Relaxed crystal structures

PdPtTe3 (R-3m), relaxed in optB86b-vdW:
{"group": "R-3m", "cell": {"a": 4.053, "c": 50.601}, "sites": [["Pd", "6c", 0, 0, 0.1531], ["Pt", "6c", 0, 0, 0.0518], ["Te", "6c", 0, 0, 0.2539], ["Te", "6c", 0, 0, 0.3584], ["Te", "6c", 0, 0, 0.4626]]}

Li4PdPt (P6/mmm), relaxed in optB86b-vdW:
{"group": "P6/mmm", "cell": {"a": 4.191, "c": 5.356}, "sites": [["Pt", "1a", 0, 0, 0], ["Pd", "1b", 0, 0, 0.5], ["Li", "4h", "1/3", "2/3", 0.2448]]}

Li4PdPt (P6/mmm), relaxed in PBE:
{"group": "P6/mmm", "cell": {"a": 4.209, "c": 5.4}, "sites": [["Pt", "1a", 0, 0, 0], ["Pd", "1b", 0, 0, 0.5], ["Li", "4h", "1/3", "2/3", 0.2448]]}

K2PdPt (Pmma), relaxed in optB86b-vdW:
{"group": "Pmma", "cell": {"a": 5.007, "b": 5.322, "c": 9.255}, "sites": [["Pt", "2a", 0, 0, 0], ["Pd", "2d", 0, 0.5, 0.5], ["K", "2e", 0.25, 0, 0.3306], ["K", "2f", 0.25, 0.5, 0.8352]]}

K2PdPt (P-4m2), relaxed in optB86b-vdW:
{"group": "P-4m2", "cell": {"a": 3.727, "c": 9.476}, "sites": [["Pt", "1a", 0, 0, 0], ["Pd", "1b", 0.5, 0.5, 0], ["K", "2g", 0, 0.5, 0.2742]]}

Li2PdPt (P-6m2), relaxed in optB86b-vdW:
{"group": "P-6m2", "cell": {"a": 2.759, "c": 8.309}, "sites": [["Pt", "1a", 0, 0, 0], ["Pd", "1b", 0, 0, 0.5], ["Li", "2h", "1/3", "2/3", 0.2507]]}

Li2PdPt (R-3m), relaxed in optB86b-vdW:
{"group": "R-3m", "cell": {"a": 2.754, "c": 25.036}, "sites": [["Pt", "3a", 0, 0, 0], ["Pd", "3b", 0, 0, 0.5], ["Li", "6c", 0, 0, 0.2497]]}

Li4PdPt3 (P-6m2), relaxed in optB86b-vdW:
{"group": "P-6m2", "cell": {"a": 2.75, "c": 16.686}, "sites": [["Pd", "1a", 0, 0, 0], ["Pt", "1b", 0, 0, 0.5], ["Pt", "2g", 0, 0, 0.2495], ["Li", "2h", "1/3", "2/3", 0.1244], ["Li", "2h", "1/3", "2/3", 0.3747]]}

Li3Pd2Pt (P-6m2), relaxed in rev-vdW-DF2:
{"group": "P-6m2", "cell": {"a": 2.767, "c": 12.452}, "sites": [["Pt", "1a", 0, 0, 0], ["Pd", "2g", 0, 0, 0.3339], ["Li", "2h", "1/3", "2/3", 0.1676], ["Li", "1d", "1/3", "2/3", 0.5]]}

PdTe (P63/mmc), relaxed in rev-vdW-DF2:
{"group": "P6_3/mmc", "cell": {"a": 4.193, "c": 5.703}, "sites": [["Pd", "2a", 0, 0, 0], ["Te", "2c", "1/3", "2/3", 0.25]]}

Li2PdPt (P-6m2), relaxed in PBE:
{"group": "P-6m2", "cell": {"a": 2.775, "c": 8.397}, "sites": [["Pt", "1a", 0, 0, 0], ["Pd", "1b", 0, 0, 0.5], ["Li", "2h", "1/3", "2/3", 0.2503]]}
